Relaxed structures from a DFT study of the Si vacancy on Si-terminated fluorite CoSi2(311)

They can include metastable forms and reference structures, such as a clean host or a free molecule. Learned potentials proposed many of the starting structures, and made any amorphous part.

A slab (Co25Si59), relaxed in r2SCAN with the first 35 atoms held:
84
Lattice="9.3966 -6.233 0 9.3966 6.233 0 0 0 24" pbc="T T F"
Si 1.879 0.567 6.5
Si 5.638 0.567 6.5
Si 9.397 0.567 6.5
Si 13.155 0.567 6.5
Si 16.914 0.567 6.5
Si 3.759 -1.133 7.301
Si 7.517 -1.133 7.301
Si 11.276 -1.133 7.301
Si 15.035 -1.133 7.301
Si 9.397 5.1 7.301
Co 9.397 -5.1 7.702
Co 3.759 1.133 7.702
Co 7.517 1.133 7.702
Co 11.276 1.133 7.702
Co 15.035 1.133 7.702
Si 5.638 -2.833 8.103
Si 9.397 -2.833 8.103
Si 13.155 -2.833 8.103
Si 7.517 3.4 8.103
Si 11.276 3.4 8.103
Si 7.517 -4.533 8.904
Si 11.276 -4.533 8.904
Si 5.638 1.7 8.904
Si 9.397 1.7 8.904
Si 13.155 1.7 8.904
Co 3.759 -2.267 9.305
Co 7.517 -2.267 9.305
Co 11.276 -2.267 9.305
Co 15.035 -2.267 9.305
Co 9.397 3.966 9.305
Si 0 0 9.705
Si 3.759 0 9.705
Si 7.517 0 9.705
Si 11.276 0 9.705
Si 15.035 0 9.705
Si 5.638 -1.696 10.504
Si 9.397 -1.696 10.491
Si 13.155 -1.697 10.491
Si 7.518 4.537 10.505
Si 11.276 4.558 10.469
Co 1.879 0.575 10.885
Co 5.628 0.574 10.912
Co 9.391 0.563 10.907
Co 13.161 0.562 10.907
Co 16.924 0.574 10.912
Si 7.511 -3.388 11.323
Si 11.276 -3.386 11.302
Si 5.645 2.845 11.323
Si 9.384 2.828 11.303
Si 13.168 2.828 11.303
Si 9.419 -5.103 12.11
Si 3.736 1.131 12.111
Si 7.506 1.118 12.108
Si 11.276 1.122 12.098
Si 15.046 1.118 12.108
Co 11.276 3.397 12.417
Co 5.618 -2.818 12.529
Co 9.409 -2.802 12.504
Co 13.143 -2.802 12.504
Co 7.537 3.415 12.529
Si 1.879 -0.573 12.875
Si 5.572 -0.561 12.896
Si 9.397 -0.55 12.904
Si 16.98 -0.561 12.896
Si 13.155 -0.55 12.904
Si 7.519 -2.259 13.769
Si 15.033 -2.259 13.769
Si 3.714 -2.23 13.765
Si 11.276 -2.186 13.792
Si 9.442 4.003 13.765
Co 0.062 0.035 14.143
Co 3.696 0.034 14.144
Co 7.473 -0.023 14.136
Co 15.079 -0.023 14.136
Co 11.276 0.083 14.175
Si 9.423 -3.98 14.383
Si 7.466 2.22 14.41
Si 15.085 2.22 14.41
Si 3.733 2.253 14.384
Si 11.276 2.319 14.385
Si 5.586 0.608 15.123
Si 9.352 0.627 15.128
Si 13.199 0.627 15.128
Si 16.966 0.607 15.123

A slab (Co25Si59), relaxed in r2SCAN with the first 35 atoms held:
84
Lattice="9.3966 -6.233 0 9.3966 6.233 0 0 0 24" pbc="T T F"
Si 1.879 0.567 6.5
Si 5.638 0.567 6.5
Si 9.397 0.567 6.5
Si 13.155 0.567 6.5
Si 16.914 0.567 6.5
Si 3.759 -1.133 7.301
Si 7.517 -1.133 7.301
Si 11.276 -1.133 7.301
Si 15.035 -1.133 7.301
Si 9.397 5.1 7.301
Co 9.397 -5.1 7.702
Co 3.759 1.133 7.702
Co 7.517 1.133 7.702
Co 11.276 1.133 7.702
Co 15.035 1.133 7.702
Si 5.638 -2.833 8.103
Si 9.397 -2.833 8.103
Si 13.155 -2.833 8.103
Si 7.517 3.4 8.103
Si 11.276 3.4 8.103
Si 7.517 -4.533 8.904
Si 11.276 -4.533 8.904
Si 5.638 1.7 8.904
Si 9.397 1.7 8.904
Si 13.155 1.7 8.904
Co 3.759 -2.267 9.305
Co 7.517 -2.267 9.305
Co 11.276 -2.267 9.305
Co 15.035 -2.267 9.305
Co 9.397 3.966 9.305
Si 0 0 9.705
Si 3.759 0 9.705
Si 7.517 0 9.705
Si 11.276 0 9.705
Si 15.035 0 9.705
Si 5.641 -1.68 10.467
Si 9.402 -1.694 10.478
Si 13.15 -1.694 10.477
Si 7.514 4.553 10.467
Si 11.276 4.471 10.587
Co 1.879 0.509 10.899
Co 5.617 0.584 10.919
Co 9.375 0.586 10.889
Co 13.177 0.587 10.889
Co 16.935 0.583 10.919
Si 11.276 -3.459 11.254
Si 7.61 -3.38 11.326
Si 9.387 2.841 11.338
Si 13.165 2.841 11.338
Si 5.546 2.853 11.326
Si 9.43 -5.112 12.136
Si 11.276 1.033 12.099
Si 3.726 1.121 12.136
Si 7.489 1.144 12.113
Si 15.062 1.144 12.113
Co 5.713 -2.808 12.446
Co 7.443 3.425 12.446
Co 9.513 -2.784 12.514
Co 13.039 -2.784 12.513
Co 11.276 3.285 12.675
Si 9.27 -0.565 12.82
Si 13.282 -0.566 12.82
Si 1.879 -0.591 12.918
Si 5.633 -0.562 12.896
Si 16.919 -0.562 12.896
Si 3.832 -2.281 13.742
Si 9.324 3.952 13.742
Si 7.548 -2.254 13.792
Si 15.003 -2.253 13.791
Co 11.276 -0.554 13.875
Co 3.757 -0.033 14.125
Co 9.398 6.2 14.125
Co 7.526 0.074 14.22
Co 15.026 0.075 14.22
Si 9.276 -4.009 14.437
Si 11.277 -2.699 14.38
Si 3.881 2.225 14.438
Si 7.525 2.3 14.39
Si 15.028 2.301 14.391
Si 11.276 1.91 14.513
Si 12.975 0.35 15.072
Si 9.577 0.35 15.073
Si 5.594 0.415 15.186
Si 16.958 0.419 15.185

A slab (Co25Si59), relaxed in r2SCAN with the first 35 atoms held:
84
Lattice="9.3966 -6.233 0 9.3966 6.233 0 0 0 24" pbc="T T F"
Si 1.879 0.567 6.5
Si 5.638 0.567 6.5
Si 9.397 0.567 6.5
Si 13.155 0.567 6.5
Si 16.914 0.567 6.5
Si 3.759 -1.133 7.301
Si 7.517 -1.133 7.301
Si 11.276 -1.133 7.301
Si 15.035 -1.133 7.301
Si 9.397 5.1 7.301
Co 9.397 -5.1 7.702
Co 3.759 1.133 7.702
Co 7.517 1.133 7.702
Co 11.276 1.133 7.702
Co 15.035 1.133 7.702
Si 5.638 -2.833 8.103
Si 9.397 -2.833 8.103
Si 13.155 -2.833 8.103
Si 7.517 3.4 8.103
Si 11.276 3.4 8.103
Si 7.517 -4.533 8.904
Si 11.276 -4.533 8.904
Si 5.638 1.7 8.904
Si 9.397 1.7 8.904
Si 13.155 1.7 8.904
Co 3.759 -2.267 9.305
Co 7.517 -2.267 9.305
Co 11.276 -2.267 9.305
Co 15.035 -2.267 9.305
Co 9.397 3.966 9.305
Si 0 0 9.705
Si 3.759 0 9.705
Si 7.517 0 9.705
Si 11.276 0 9.705
Si 15.035 0 9.705
Si 5.638 -1.674 10.468
Si 9.396 -1.696 10.505
Si 13.155 -1.696 10.49
Si 7.517 4.536 10.492
Si 11.276 4.536 10.505
Co 1.89 0.574 10.912
Co 5.638 0.576 10.885
Co 9.386 0.574 10.912
Co 13.149 0.563 10.907
Co 16.92 0.562 10.907
Si 7.53 -3.406 11.303
Si 11.269 -3.388 11.323
Si 5.638 2.847 11.302
Si 9.403 2.846 11.324
Si 13.142 2.827 11.303
Si 9.408 -5.115 12.107
Si 3.782 1.132 12.111
Si 7.494 1.13 12.112
Si 11.265 1.118 12.108
Si 15.034 1.123 12.098
Co 5.638 -2.835 12.413
Co 9.376 -2.818 12.529
Co 13.167 -2.801 12.502
Co 7.504 3.432 12.507
Co 11.297 3.415 12.529
Si 1.947 -0.56 12.896
Si 5.638 -0.574 12.874
Si 9.33 -0.561 12.896
Si 13.156 -0.55 12.904
Si 16.913 -0.549 12.905
Si 11.278 -2.259 13.769
Si 3.805 -2.229 13.765
Si 7.471 -2.23 13.765
Si 15.031 -2.185 13.794
Si 9.397 3.975 13.77
Co 0.045 -0.023 14.135
Co 3.823 0.037 14.144
Co 7.454 0.034 14.145
Co 11.231 -0.024 14.136
Co 15.035 0.087 14.177
Si 9.446 -4.014 14.41
Si 11.225 2.219 14.41
Si 3.788 2.257 14.385
Si 7.493 2.252 14.383
Si 15.035 2.323 14.384
Si 1.932 0.608 15.122
Si 9.345 0.603 15.124
Si 13.11 0.632 15.127
Si 16.96 0.63 15.127

A slab (Co25Si59), relaxed in r2SCAN with the first 35 atoms held:
84
Lattice="9.3966 -6.233 0 9.3966 6.233 0 0 0 24" pbc="T T F"
Si 1.879 0.567 6.5
Si 5.638 0.567 6.5
Si 9.397 0.567 6.5
Si 13.155 0.567 6.5
Si 16.914 0.567 6.5
Si 3.759 -1.133 7.301
Si 7.517 -1.133 7.301
Si 11.276 -1.133 7.301
Si 15.035 -1.133 7.301
Si 9.397 5.1 7.301
Co 9.397 -5.1 7.702
Co 3.759 1.133 7.702
Co 7.517 1.133 7.702
Co 11.276 1.133 7.702
Co 15.035 1.133 7.702
Si 5.638 -2.833 8.103
Si 9.397 -2.833 8.103
Si 13.155 -2.833 8.103
Si 7.517 3.4 8.103
Si 11.276 3.4 8.103
Si 7.517 -4.533 8.904
Si 11.276 -4.533 8.904
Si 5.638 1.7 8.904
Si 9.397 1.7 8.904
Si 13.155 1.7 8.904
Co 3.759 -2.267 9.305
Co 7.517 -2.267 9.305
Co 11.276 -2.267 9.305
Co 15.035 -2.267 9.305
Co 9.397 3.966 9.305
Si 0 0 9.705
Si 3.759 0 9.705
Si 7.517 0 9.705
Si 11.276 0 9.705
Si 15.035 0 9.705
Si 5.635 -1.697 10.507
Si 9.395 -1.669 10.462
Si 11.279 4.537 10.507
Si 7.519 4.564 10.462
Si 13.155 -1.75 10.57
Co 13.155 0.532 10.931
Co 1.869 0.568 10.877
Co 5.648 0.568 10.877
Co 9.411 0.595 10.9
Co 16.899 0.595 10.9
Si 7.474 -3.378 11.314
Si 11.271 -3.397 11.325
Si 5.643 2.836 11.325
Si 13.155 2.823 11.32
Si 9.44 2.855 11.314
Si 3.759 1.124 12.025
Si 9.384 -5.051 12.072
Si 11.286 1.144 12.113
Si 15.025 1.144 12.113
Si 7.529 1.181 12.072
Co 9.354 -2.777 12.445
Co 7.561 3.457 12.446
Co 5.612 -2.778 12.58
Co 11.302 3.456 12.58
Co 13.155 -2.928 12.656
Si 13.155 -0.619 12.927
Si 1.876 -0.494 12.886
Si 5.641 -0.493 12.886
Si 9.402 -0.539 12.875
Si 16.908 -0.539 12.875
Si 11.229 -2.245 13.703
Si 15.081 -2.245 13.703
Si 7.525 -2.125 13.732
Si 3.759 -2.003 13.702
Si 9.389 4.109 13.732
Co 9.404 -6.119 14.104
Co 11.273 -0.01 14.133
Co 15.037 -0.01 14.133
Co 7.51 0.113 14.104
Co 3.759 0.262 14.1
Si 9.303 -3.859 14.43
Si 11.317 2.219 14.425
Si 14.993 2.219 14.425
Si 7.612 2.373 14.43
Si 1.884 1.012 14.926
Si 5.633 1.013 14.926
Si 9.396 0.669 15.11
Si 13.155 0.654 15.146
Si 16.914 0.669 15.11

A slab (Co25Si59), relaxed in r2SCAN with the first 35 atoms held:
84
Lattice="9.3966 -6.233 0 9.3966 6.233 0 0 0 24" pbc="T T F"
Si 1.879 0.567 6.5
Si 5.638 0.567 6.5
Si 9.397 0.567 6.5
Si 13.155 0.567 6.5
Si 16.914 0.567 6.5
Si 3.759 -1.133 7.301
Si 7.517 -1.133 7.301
Si 11.276 -1.133 7.301
Si 15.035 -1.133 7.301
Si 9.397 5.1 7.301
Co 9.397 -5.1 7.702
Co 3.759 1.133 7.702
Co 7.517 1.133 7.702
Co 11.276 1.133 7.702
Co 15.035 1.133 7.702
Si 5.638 -2.833 8.103
Si 9.397 -2.833 8.103
Si 13.155 -2.833 8.103
Si 7.517 3.4 8.103
Si 11.276 3.4 8.103
Si 7.517 -4.533 8.904
Si 11.276 -4.533 8.904
Si 5.638 1.7 8.904
Si 9.397 1.7 8.904
Si 13.155 1.7 8.904
Co 3.759 -2.267 9.305
Co 7.517 -2.267 9.305
Co 11.276 -2.267 9.305
Co 15.035 -2.267 9.305
Co 9.397 3.966 9.305
Si 0 0 9.705
Si 3.759 0 9.705
Si 7.517 0 9.705
Si 11.276 0 9.705
Si 15.035 0 9.705
Si 5.64 -1.693 10.479
Si 9.4 -1.694 10.498
Si 13.152 -1.694 10.498
Si 7.515 4.54 10.479
Si 11.276 4.487 10.539
Co 1.879 0.565 10.876
Co 5.62 0.572 10.914
Co 9.398 0.567 10.896
Co 13.154 0.567 10.896
Co 16.931 0.571 10.914
Si 7.536 -3.39 11.305
Si 11.276 -3.385 11.298
Si 5.619 2.843 11.305
Si 9.418 2.823 11.324
Si 13.133 2.823 11.324
Si 9.411 -5.098 12.119
Si 3.744 1.135 12.119
Si 7.506 1.14 12.096
Si 11.276 1.138 12.109
Si 15.046 1.14 12.097
Co 5.653 -2.815 12.472
Co 9.412 -2.808 12.524
Co 13.14 -2.808 12.526
Co 7.502 3.418 12.471
Co 11.276 3.395 12.678
Si 1.879 -0.505 12.765
Si 5.558 -0.556 12.893
Si 16.994 -0.556 12.893
Si 9.396 -0.544 12.898
Si 13.156 -0.544 12.898
Si 3.842 -2.291 13.695
Si 9.313 3.942 13.696
Si 7.517 -2.235 13.768
Si 15.035 -2.235 13.767
Si 11.275 -2.128 13.782
Co 7.46 0.013 14.11
Co 15.093 0.012 14.11
Co 11.276 0.151 14.148
Co 0.12 -0.008 14.187
Co 3.639 -0.009 14.188
Si 9.443 -3.984 14.404
Si 3.711 2.248 14.404
Si 7.442 2.281 14.447
Si 15.109 2.28 14.447
Si 11.275 4.673 14.93
Si 9.349 0.756 15.013
Si 13.203 0.757 15.013
Si 5.577 0.576 15.122
Si 16.975 0.576 15.122

A slab (Co25Si59), relaxed in r2SCAN with the first 35 atoms held:
84
Lattice="9.3966 -6.233 0 9.3966 6.233 0 0 0 24" pbc="T T F"
Si 1.879 0.567 6.5
Si 5.638 0.567 6.5
Si 9.397 0.567 6.5
Si 13.155 0.567 6.5
Si 16.914 0.567 6.5
Si 3.759 -1.133 7.301
Si 7.517 -1.133 7.301
Si 11.276 -1.133 7.301
Si 15.035 -1.133 7.301
Si 9.397 5.1 7.301
Co 9.397 -5.1 7.702
Co 3.759 1.133 7.702
Co 7.517 1.133 7.702
Co 11.276 1.133 7.702
Co 15.035 1.133 7.702
Si 5.638 -2.833 8.103
Si 9.397 -2.833 8.103
Si 13.155 -2.833 8.103
Si 7.517 3.4 8.103
Si 11.276 3.4 8.103
Si 7.517 -4.533 8.904
Si 11.276 -4.533 8.904
Si 5.638 1.7 8.904
Si 9.397 1.7 8.904
Si 13.155 1.7 8.904
Co 3.759 -2.267 9.305
Co 7.517 -2.267 9.305
Co 11.276 -2.267 9.305
Co 15.035 -2.267 9.305
Co 9.397 3.966 9.305
Si 0 0 9.705
Si 3.759 0 9.705
Si 7.517 0 9.705
Si 11.276 0 9.705
Si 15.035 0 9.705
Si 7.521 4.577 10.434
Si 5.638 -1.67 10.458
Si 9.395 -1.701 10.479
Si 13.15 -1.727 10.517
Si 11.28 4.484 10.57
Co 1.875 0.518 10.904
Co 5.632 0.587 10.893
Co 9.396 0.588 10.884
Co 13.169 0.564 10.904
Co 16.913 0.599 10.912
Si 7.555 -3.365 11.317
Si 11.28 -3.442 11.315
Si 5.581 2.847 11.333
Si 9.432 2.844 11.329
Si 13.154 2.837 11.328
Si 9.395 -5.092 12.096
Si 11.281 1.032 12.126
Si 3.751 1.142 12.088
Si 7.513 1.191 12.088
Si 15.044 1.188 12.113
Co 7.505 3.453 12.382
Co 5.665 -2.762 12.454
Co 9.438 -2.778 12.54
Co 13.108 -2.812 12.618
Co 11.296 3.319 12.711
Si 9.286 -0.551 12.795
Si 13.285 -0.568 12.83
Si 1.881 -0.584 12.921
Si 5.648 -0.507 12.896
Si 16.857 -0.548 12.889
Si 15.082 -2.206 13.732
Si 3.822 -2.12 13.749
Si 9.324 4.008 13.749
Si 7.482 -2.15 13.774
Co 11.282 -0.705 13.898
Si 11.289 -2.911 14.046
Co 18.764 0.018 14.111
Co 3.755 0.155 14.137
Co 7.561 0.144 14.165
Co 14.968 0.141 14.22
Si 9.124 -3.996 14.432
Si 7.515 2.413 14.415
Si 14.969 2.366 14.405
Si 11.27 1.932 14.517
Si 1.844 0.956 14.941
Si 9.606 0.336 15.047
Si 5.652 0.754 15.038
Si 12.913 0.341 15.087
Si 16.899 0.414 15.195

A slab (Co25Si59), relaxed in r2SCAN with the first 35 atoms held:
84
Lattice="9.3966 -6.233 0 9.3966 6.233 0 0 0 24" pbc="T T F"
Si 1.879 0.567 6.5
Si 5.638 0.567 6.5
Si 9.397 0.567 6.5
Si 13.155 0.567 6.5
Si 16.914 0.567 6.5
Si 3.759 -1.133 7.301
Si 7.517 -1.133 7.301
Si 11.276 -1.133 7.301
Si 15.035 -1.133 7.301
Si 9.397 5.1 7.301
Co 9.397 -5.1 7.702
Co 3.759 1.133 7.702
Co 7.517 1.133 7.702
Co 11.276 1.133 7.702
Co 15.035 1.133 7.702
Si 5.638 -2.833 8.103
Si 9.397 -2.833 8.103
Si 13.155 -2.833 8.103
Si 7.517 3.4 8.103
Si 11.276 3.4 8.103
Si 7.517 -4.533 8.904
Si 11.276 -4.533 8.904
Si 5.638 1.7 8.904
Si 9.397 1.7 8.904
Si 13.155 1.7 8.904
Co 3.759 -2.267 9.305
Co 7.517 -2.267 9.305
Co 11.276 -2.267 9.305
Co 15.035 -2.267 9.305
Co 9.397 3.966 9.305
Si 0 0 9.705
Si 3.759 0 9.705
Si 7.517 0 9.705
Si 11.276 0 9.705
Si 15.035 0 9.705
Si 5.641 -1.686 10.472
Si 9.398 -1.698 10.485
Si 13.157 -1.707 10.519
Si 7.529 4.52 10.515
Si 11.267 4.525 10.48
Co 1.881 0.597 10.854
Co 5.618 0.581 10.917
Co 9.392 0.553 10.898
Co 13.149 0.558 10.925
Co 16.933 0.562 10.916
Si 7.514 -3.399 11.294
Si 11.283 -3.369 11.315
Si 9.4 2.823 11.32
Si 13.12 2.818 11.295
Si 5.655 2.85 11.34
Si 9.419 -5.103 12.119
Si 3.735 1.118 12.127
Si 7.508 1.113 12.11
Si 11.251 1.141 12.112
Si 15.059 1.099 12.118
Co 5.623 -2.832 12.453
Co 9.393 -2.818 12.487
Co 7.526 3.407 12.546
Co 11.276 3.429 12.528
Co 13.164 -2.819 12.581
Si 1.853 -0.541 12.718
Si 5.526 -0.586 12.879
Si 9.366 -0.568 12.902
Si 17.026 -0.575 12.891
Si 13.153 -0.544 12.936
Si 3.818 -2.312 13.7
Si 7.512 -2.315 13.795
Si 11.241 -2.207 13.801
Si 15.067 -2.197 13.754
Co 7.412 -0.084 14.105
Co 3.549 -0.079 14.204
Co 15.096 0.045 14.209
Co 0.234 0.055 14.208
Co 11.229 0.061 14.181
Si 9.422 -3.971 14.401
Si 3.663 2.159 14.406
Si 7.349 2.17 14.428
Si 15.081 2.268 14.395
Si 11.298 2.281 14.477
Si 11.09 4.609 14.893
Si 5.525 0.564 15.092
Si 9.269 0.676 15.079
Si 13.158 0.679 15.132
Si 17.078 0.292 15.166

A slab (Co25Si59), relaxed in r2SCAN with the first 35 atoms held:
84
Lattice="9.3966 -6.233 0 9.3966 6.233 0 0 0 24" pbc="T T F"
Si 1.879 0.567 6.5
Si 5.638 0.567 6.5
Si 9.397 0.567 6.5
Si 13.155 0.567 6.5
Si 16.914 0.567 6.5
Si 3.759 -1.133 7.301
Si 7.517 -1.133 7.301
Si 11.276 -1.133 7.301
Si 15.035 -1.133 7.301
Si 9.397 5.1 7.301
Co 9.397 -5.1 7.702
Co 3.759 1.133 7.702
Co 7.517 1.133 7.702
Co 11.276 1.133 7.702
Co 15.035 1.133 7.702
Si 5.638 -2.833 8.103
Si 9.397 -2.833 8.103
Si 13.155 -2.833 8.103
Si 7.517 3.4 8.103
Si 11.276 3.4 8.103
Si 7.517 -4.533 8.904
Si 11.276 -4.533 8.904
Si 5.638 1.7 8.904
Si 9.397 1.7 8.904
Si 13.155 1.7 8.904
Co 3.759 -2.267 9.305
Co 7.517 -2.267 9.305
Co 11.276 -2.267 9.305
Co 15.035 -2.267 9.305
Co 9.397 3.966 9.305
Si 0 0 9.705
Si 3.759 0 9.705
Si 7.517 0 9.705
Si 11.276 0 9.705
Si 15.035 0 9.705
Si 5.642 -1.666 10.459
Si 9.401 -1.694 10.49
Si 13.151 -1.694 10.49
Si 11.276 4.502 10.547
Si 7.513 4.567 10.46
Co 1.879 0.539 10.9
Co 5.622 0.592 10.911
Co 9.381 0.586 10.89
Co 13.171 0.586 10.89
Co 16.93 0.592 10.911
Si 7.582 -3.376 11.326
Si 11.276 -3.415 11.341
Si 9.399 2.845 11.328
Si 13.153 2.845 11.328
Si 5.573 2.857 11.326
Si 9.422 -5.083 12.114
Si 11.276 1.118 12.056
Si 3.734 1.15 12.114
Si 7.495 1.166 12.104
Si 15.057 1.166 12.104
Co 5.68 -2.797 12.429
Co 7.476 3.436 12.429
Co 9.423 -2.773 12.559
Co 13.129 -2.773 12.559
Co 11.276 3.344 12.649
Si 9.27 -0.556 12.848
Si 13.282 -0.555 12.848
Si 1.879 -0.594 12.885
Si 5.642 -0.554 12.891
Si 16.91 -0.554 12.891
Si 3.824 -2.249 13.736
Si 7.491 -2.167 13.749
Si 15.06 -2.167 13.749
Si 9.331 3.984 13.736
Co 11.276 -0.307 13.816
Co 3.734 -0.029 14.112
Co 9.422 6.204 14.112
Co 7.494 0.117 14.192
Co 15.057 0.117 14.192
Si 9.358 -3.992 14.434
Si 3.797 2.241 14.434
Si 7.515 2.349 14.414
Si 15.037 2.35 14.414
Si 11.276 1.976 14.474
Si 9.52 0.493 15.062
Si 13.033 0.494 15.062
Si 5.587 0.695 15.095
Si 16.965 0.695 15.094
Si 1.879 0.832 15.064

A slab (Co25Si59, net moment 1.7 μB), relaxed in r2SCAN with the first 35 atoms held:
84
Lattice="9.3966 -6.233 0 9.3966 6.233 0 0 0 24" pbc="T T F"
Si 1.879 0.567 6.5
Si 5.638 0.567 6.5
Si 9.397 0.567 6.5
Si 13.155 0.567 6.5
Si 16.914 0.567 6.5
Si 3.759 -1.133 7.301
Si 7.517 -1.133 7.301
Si 11.276 -1.133 7.301
Si 15.035 -1.133 7.301
Si 9.397 5.1 7.301
Co 9.397 -5.1 7.702
Co 3.759 1.133 7.702
Co 7.517 1.133 7.702
Co 11.276 1.133 7.702
Co 15.035 1.133 7.702
Si 5.638 -2.833 8.103
Si 9.397 -2.833 8.103
Si 13.155 -2.833 8.103
Si 7.517 3.4 8.103
Si 11.276 3.4 8.103
Si 7.517 -4.533 8.904
Si 11.276 -4.533 8.904
Si 5.638 1.7 8.904
Si 9.397 1.7 8.904
Si 13.155 1.7 8.904
Co 3.759 -2.267 9.305
Co 7.517 -2.267 9.305
Co 11.276 -2.267 9.305
Co 15.035 -2.267 9.305
Co 9.397 3.966 9.305
Si 0 0 9.705
Si 3.759 0 9.705
Si 7.517 0 9.705
Si 11.276 0 9.705
Si 15.035 0 9.705
Si 5.641 -1.677 10.467
Si 9.397 -1.702 10.472
Si 13.155 -1.702 10.472
Si 7.514 4.556 10.468
Si 11.276 4.494 10.565
Co 1.879 0.525 10.919
Co 5.639 0.581 10.912
Co 9.409 0.583 10.9
Co 13.142 0.583 10.9
Co 16.913 0.581 10.912
Si 7.55 -3.389 11.319
Si 11.276 -3.417 11.348
Si 5.606 2.844 11.319
Si 9.403 2.865 11.323
Si 13.149 2.865 11.323
Si 11.276 1.154 12.016
Si 9.404 -5.096 12.114
Si 3.751 1.137 12.114
Si 7.522 1.153 12.114
Si 15.03 1.153 12.114
Co 5.656 -2.799 12.447
Co 7.499 3.434 12.448
Co 9.4 -2.795 12.51
Co 13.152 -2.795 12.511
Co 11.276 3.339 12.721
Si 9.364 -0.593 12.799
Si 13.188 -0.593 12.799
Si 1.879 -0.589 12.928
Si 5.671 -0.553 12.904
Si 16.881 -0.553 12.904
Si 3.824 -2.224 13.792
Si 7.492 -2.213 13.752
Si 15.059 -2.212 13.751
Si 9.331 4.01 13.792
Co 11.276 -1.665 14.03
Co 9.38 -6.203 14.154
Co 3.776 0.029 14.153
Co 7.598 0.074 14.179
Co 14.953 0.074 14.18
Si 9.447 -3.94 14.398
Si 11.276 1.821 14.393
Si 3.708 2.293 14.399
Si 7.55 2.318 14.406
Si 15.003 2.319 14.406
Si 9.776 0.051 15.022
Si 12.775 0.051 15.022
Si 1.88 0.692 15.111
Si 5.671 0.698 15.071
Si 16.88 0.696 15.072

A slab (Co25Si59, net moment 0.4 μB), relaxed in r2SCAN with the first 35 atoms held:
84
Lattice="9.3966 -6.233 0 9.3966 6.233 0 0 0 24" pbc="T T F"
Si 1.879 0.567 6.5
Si 5.638 0.567 6.5
Si 9.397 0.567 6.5
Si 13.155 0.567 6.5
Si 16.914 0.567 6.5
Si 3.759 -1.133 7.301
Si 7.517 -1.133 7.301
Si 11.276 -1.133 7.301
Si 15.035 -1.133 7.301
Si 9.397 5.1 7.301
Co 9.397 -5.1 7.702
Co 3.759 1.133 7.702
Co 7.517 1.133 7.702
Co 11.276 1.133 7.702
Co 15.035 1.133 7.702
Si 5.638 -2.833 8.103
Si 9.397 -2.833 8.103
Si 13.155 -2.833 8.103
Si 7.517 3.4 8.103
Si 11.276 3.4 8.103
Si 7.517 -4.533 8.904
Si 11.276 -4.533 8.904
Si 5.638 1.7 8.904
Si 9.397 1.7 8.904
Si 13.155 1.7 8.904
Co 3.759 -2.267 9.305
Co 7.517 -2.267 9.305
Co 11.276 -2.267 9.305
Co 15.035 -2.267 9.305
Co 9.397 3.966 9.305
Si 0 0 9.705
Si 3.759 0 9.705
Si 7.517 0 9.705
Si 11.276 0 9.705
Si 15.035 0 9.705
Si 5.637 -1.68 10.457
Si 13.156 -1.69 10.487
Si 7.512 4.519 10.452
Si 11.284 4.537 10.494
Si 9.398 -1.73 10.56
Co 9.409 0.524 10.937
Co 1.847 0.598 10.914
Co 5.62 0.568 10.906
Co 13.167 0.573 10.916
Co 16.933 0.569 10.888
Si 7.543 -3.376 11.297
Si 11.256 -3.357 11.349
Si 5.639 2.831 11.309
Si 9.421 2.829 11.325
Si 13.144 2.837 11.304
Si 9.366 -5.064 12.064
Si 3.729 1.141 12.12
Si 7.504 1.113 12.1
Si 11.301 1.143 12.126
Si 15.075 1.139 12.112
Co 5.668 -2.786 12.422
Co 7.499 3.387 12.436
Co 13.163 -2.784 12.496
Co 11.311 3.44 12.522
Co 9.388 -2.883 12.741
Si 1.669 -0.557 12.83
Si 17.033 -0.649 12.774
Si 5.58 -0.528 12.909
Si 13.225 -0.527 12.919
Si 9.412 -0.555 12.962
Si 3.897 -2.334 13.677
Si 15.048 -2.247 13.701
Si 7.441 -2.167 13.792
Si 11.337 -2.164 13.764
Co 9.355 4.252 14.033
Co 3.615 -0.047 14.137
Co 15.266 0.023 14.163
Co 7.47 0.114 14.203
Co 11.356 0.137 14.239
Si 7.977 2.358 14.32
Si 8.725 -4.257 14.39
Si 3.674 2.232 14.401
Si 10.757 2.347 14.374
Si 15.125 2.289 14.399
Si 17.48 -0.285 15.049
Si 11.395 4.689 14.96
Si 13.352 0.523 15.136
Si 5.525 0.719 15.055
Si 9.393 0.412 15.259
